Relaxed point defects in Sc2TeI4 (C2/m)

Each is one defect in a periodic cell, named by the atoms that it adds and removes. Nearby atoms may have rearranged, and its site needn't be the most stable one. Unless it was free, the lattice is the bulk crystal's, which may come from another functional.

One interstitial H atom (HI32Sc16Te8, charge +1), loosely relaxed in r2SCAN+rVV10:
57
Lattice="1.2576 -8.2393 -8.4509 -1.2576 -8.2393 8.4509 -14.6239 2.0598 0.1199" pbc="T T T"
Te -4.716 -8.257 -7.225
Sc -1.728 -8.24 -6.58
I 0.928 -8.24 -6.325
I -7.982 -6.195 -5.477
I -2.301 -10.296 -4.658
I -2.33 -6.188 -4.669
I -11.114 -8.231 -3.627
I -11.103 -4.139 -3.613
I -5.439 -12.373 -2.829
I -5.427 -8.251 -2.829
I -5.418 -4.137 -2.822
I 0.289 -12.277 -2.067
H 0.314 -6.243 -2.111
I -14.279 -6.054 -1.975
I -14.286 -2.237 -1.973
Sc -11.67 -10.323 -1.708
Sc -11.451 -6.21 -1.679
Sc -11.482 -2.067 -1.677
Te -8.69 -10.307 -1.085
Te -8.637 -6.187 -1.071
Te -8.647 -2.084 -1.072
Sc -5.819 -14.432 -0.827
Sc -5.818 -10.318 -0.826
Sc -5.768 -6.203 -0.819
Sc -5.772 -2.073 -0.824
I -2.868 -14.426 -0.302
I -2.871 -10.303 -0.293
I -2.854 -6.19 -0.28
I -2.853 -2.075 -0.294
I -11.805 -12.374 0.454
I -11.788 -8.231 0.456
I -11.766 -4.142 0.458
I -11.802 -0.037 0.455
Sc -8.841 -12.37 0.963
Sc -8.817 -8.267 0.987
Sc -8.798 -4.133 1.008
Sc -8.827 0.001 0.978
Te -5.985 -12.37 1.225
Te -5.964 -8.254 1.232
Te -5.949 -4.134 1.227
Sc -2.994 -12.365 1.868
Sc -2.978 -8.254 1.9
Sc -2.965 -4.122 1.902
I -0.336 -12.381 2.113
I -0.318 -8.258 2.114
I -14.929 -2.072 2.236
I -9.24 -10.314 2.979
I -9.231 -6.2 2.985
I -9.232 -2.073 2.98
I -3.558 -10.318 3.796
I -3.544 -6.187 3.799
I -12.396 -8.281 4.825
I -12.394 -4.137 4.824
I -6.688 -8.256 5.622
I -0.974 -8.313 6.391
Sc -12.935 -6.193 6.744
Te -9.952 -6.195 7.364

One interstitial H atom (HI32Sc16Te8, charge -1), relaxed in r2SCAN+rVV10:
57
Lattice="1.2576 -8.2393 -8.4509 -1.2576 -8.2393 8.4509 -14.6239 2.0598 0.1199" pbc="T T T"
Te -4.698 -8.256 -7.232
Sc -1.723 -8.228 -6.598
I 0.936 -8.238 -6.365
I -7.947 -6.09 -5.562
I -2.281 -10.292 -4.684
I -2.229 -6.194 -4.649
I -11.178 -8.207 -3.711
I -11.096 -4.129 -3.625
I -5.407 -4.121 -2.84
I -5.43 -12.296 -2.714
I -5.425 -8.306 -2.717
I 0.262 -12.343 -2.105
I -14.286 -2.054 -1.958
I -14.304 -6.168 -1.927
Sc -11.694 -10.303 -1.79
Sc -11.633 -6.207 -1.725
Sc -11.625 -2.064 -1.713
Te -8.776 -10.303 -1.473
Te -8.651 -6.24 -1.092
Te -8.667 -2.061 -1.076
Sc -5.813 -14.412 -0.828
Sc -5.815 -6.192 -0.829
Sc -5.823 -2.06 -0.839
Sc -6.033 -10.299 -0.528
I -2.838 -14.424 -0.315
I -2.943 -10.297 -0.268
I -2.834 -6.168 -0.312
I -2.859 -2.052 -0.319
I -11.722 -12.328 0.401
I -11.716 -8.276 0.396
I -11.758 -4.135 0.444
I -11.758 0.011 0.444
Sc -8.678 -12.076 0.877
H -7.562 -10.295 0.862
Sc -8.679 -8.521 0.874
Sc -8.813 -4.178 0.962
Sc -8.814 0.065 0.957
Te -5.954 -4.103 1.215
Te -5.89 -12.506 1.346
Te -5.89 -8.091 1.35
Sc -2.979 -4.112 1.849
Sc -2.942 -12.356 1.867
Sc -2.944 -8.234 1.864
I -0.315 -4.116 2.057
I -14.905 -10.307 2.193
I -14.909 -6.207 2.196
I -9.209 -6.268 2.886
I -9.195 -2.057 2.934
I -9.399 -10.301 3.021
I -3.483 -10.298 3.792
I -3.483 -6.159 3.79
I -12.436 -4.156 4.736
I -12.349 -8.235 4.826
I -6.661 -8.235 5.61
I -15.55 -6.19 6.519
Sc -12.881 -6.158 6.727
Te -9.906 -6.111 7.36

One interstitial H atom (HI32Sc16Te8, charge -3), loosely relaxed in r2SCAN+rVV10:
57
Lattice="1.2576 -8.2393 -8.4509 -1.2576 -8.2393 8.4509 -14.6239 2.0598 0.1199" pbc="T T T"
Te -4.718 -8.235 -7.201
Sc -1.782 -8.22 -6.599
I 0.892 -8.25 -6.332
I -7.93 -6.102 -5.585
I -2.252 -10.298 -4.659
I -2.321 -6.165 -4.678
I -11.125 -8.27 -3.595
I -11.071 -4.13 -3.644
I -5.316 -12.391 -2.819
I -5.322 -8.2 -2.822
I -5.405 -4.119 -2.788
I -14.298 -6.141 -1.968
I -14.284 -2.055 -1.981
I -14.117 -10.302 -1.85
Sc -11.608 -6.231 -1.724
Sc -11.607 -2.065 -1.74
Te -8.458 -10.305 -1.627
Sc -11.36 -10.294 -1.375
Te -8.676 -6.248 -1.132
Te -8.675 -2.067 -1.097
Sc -5.845 -14.382 -0.802
Sc -5.806 -10.295 -0.791
Sc -5.855 -6.212 -0.797
Sc -5.853 -2.064 -0.799
I -2.861 -14.425 -0.322
I -2.848 -10.303 -0.336
I -2.875 -6.17 -0.315
I -2.883 -2.056 -0.303
I -11.769 -4.104 0.43
I -11.767 -0.017 0.431
H -10.075 -10.31 0.467
I -11.868 -12.486 0.552
I -11.88 -8.112 0.558
Sc -8.959 -11.999 0.782
Sc -8.968 -8.597 0.775
Sc -8.832 -4.208 0.932
Sc -8.83 0.075 0.928
Te -6.021 -12.351 1.23
Te -6.022 -8.245 1.234
Te -5.976 -4.118 1.257
Sc -3.083 -12.336 1.819
Sc -3.092 -8.262 1.819
Sc -3.023 -4.129 1.86
I -0.402 -12.362 2.129
I -0.405 -8.238 2.105
I -0.344 -4.132 2.099
I -9.192 -6.265 2.873
I -9.184 -2.066 2.896
I -9.062 -10.298 3.11
I -3.603 -10.3 3.78
I -3.547 -6.19 3.78
I -12.331 -8.233 4.808
I -12.39 -4.093 4.859
I -6.668 -8.235 5.662
I -15.555 -6.204 6.471
Sc -12.865 -6.135 6.725
Te -9.928 -6.111 7.325

One interstitial H atom (HI32Sc16Te8, charge -2, atomic moments summing to 0.7 μB), loosely relaxed in r2SCAN+rVV10:
57
Lattice="1.2576 -8.2393 -8.4509 -1.2576 -8.2393 8.4509 -14.6239 2.0598 0.1199" pbc="T T T"
Te -4.699 -8.259 -7.222
Sc -1.733 -8.23 -6.597
I 0.933 -8.243 -6.375
I -7.953 -6.101 -5.578
I -2.261 -10.295 -4.684
I -2.212 -6.202 -4.651
I -11.191 -8.202 -3.72
I -11.102 -4.127 -3.625
I -5.407 -4.136 -2.807
I -5.417 -12.295 -2.696
I -5.414 -8.287 -2.723
I 0.277 -12.344 -2.107
I -14.275 -2.058 -1.959
I -14.296 -6.168 -1.922
Sc -11.661 -10.296 -1.766
Sc -11.618 -6.218 -1.715
Sc -11.61 -2.068 -1.711
Te -8.794 -10.331 -1.512
Te -8.651 -6.221 -1.133
Te -8.662 -2.06 -1.083
Sc -5.812 -14.384 -0.805
Sc -5.832 -6.236 -0.785
Sc -5.82 -2.068 -0.83
Sc -6.066 -10.244 -0.495
I -2.838 -14.425 -0.313
I -2.937 -10.298 -0.272
I -2.843 -6.175 -0.316
I -2.861 -2.054 -0.314
I -11.731 -12.337 0.407
I -11.713 -8.265 0.408
I -11.759 -4.131 0.443
I -11.752 0.01 0.435
Sc -8.675 -12.06 0.832
H -7.579 -10.32 0.828
Sc -8.645 -8.529 0.806
Sc -8.81 -4.196 0.946
Sc -8.807 0.067 0.951
Te -5.957 -4.1 1.233
Te -5.894 -12.504 1.372
Te -5.878 -8.069 1.437
Sc -2.972 -12.345 1.85
Sc -2.985 -8.239 1.847
Sc -2.992 -4.124 1.846
I -0.32 -4.109 2.045
I -14.92 -10.316 2.194
I -14.931 -6.189 2.216
I -9.214 -6.258 2.872
I -9.205 -2.061 2.915
I -9.38 -10.296 3.004
I -3.472 -10.304 3.804
I -3.455 -6.142 3.802
I -12.459 -4.163 4.73
I -12.355 -8.239 4.825
I -6.656 -8.231 5.632
I -15.545 -6.191 6.527
Sc -12.869 -6.149 6.725
Te -9.9 -6.126 7.337

One interstitial H atom (HI32Sc16Te8, atomic moments summing to 0.6 μB), relaxed in r2SCAN+rVV10:
57
Lattice="1.2576 -8.2393 -8.4509 -1.2576 -8.2393 8.4509 -14.6239 2.0598 0.1199" pbc="T T T"
Te -4.706 -8.24 -7.223
Sc -1.713 -8.235 -6.588
I 0.945 -8.245 -6.352
I -7.953 -6.126 -5.53
I -2.285 -10.295 -4.679
I -2.254 -6.186 -4.659
I -11.108 -8.244 -3.648
I -11.087 -4.125 -3.635
I -5.416 -12.326 -2.767
I -5.419 -8.277 -2.766
I -5.419 -4.121 -2.83
I 0.228 -12.337 -2.103
I -14.298 -6.176 -1.966
I -14.299 -2.051 -1.959
Sc -11.758 -10.3 -1.742
Sc -11.641 -6.184 -1.721
Sc -11.642 -2.064 -1.721
Te -8.722 -10.295 -1.332
Te -8.65 -6.204 -1.092
Te -8.664 -2.061 -1.079
Sc -5.801 -14.425 -0.834
Sc -5.799 -6.181 -0.829
Sc -5.811 -2.061 -0.822
Sc -5.89 -10.304 -0.672
I -2.842 -14.418 -0.303
I -2.889 -10.295 -0.279
I -2.84 -6.181 -0.302
I -2.855 -2.057 -0.309
I -11.749 -12.337 0.421
I -11.743 -8.261 0.424
I -11.764 -4.128 0.448
I -11.771 0.007 0.444
H -7.59 -10.314 0.599
Sc -8.742 -12.244 0.913
Sc -8.742 -8.342 0.921
Sc -8.817 -4.144 0.965
Sc -8.823 0.033 0.956
Te -5.958 -4.117 1.227
Te -5.927 -12.442 1.308
Te -5.929 -8.163 1.309
Sc -2.937 -12.357 1.88
Sc -2.935 -8.237 1.877
Sc -2.971 -4.115 1.862
I -0.312 -4.126 2.085
I -14.908 -10.315 2.214
I -14.905 -6.196 2.201
I -9.213 -6.226 2.929
I -9.305 -10.301 2.977
I -9.195 -2.054 2.956
I -3.498 -10.298 3.792
I -3.509 -6.176 3.787
I -12.337 -8.236 4.821
I -12.376 -4.109 4.799
I -6.678 -8.24 5.616
I -15.555 -6.168 6.489
Sc -12.898 -6.176 6.727
Te -9.91 -6.146 7.352
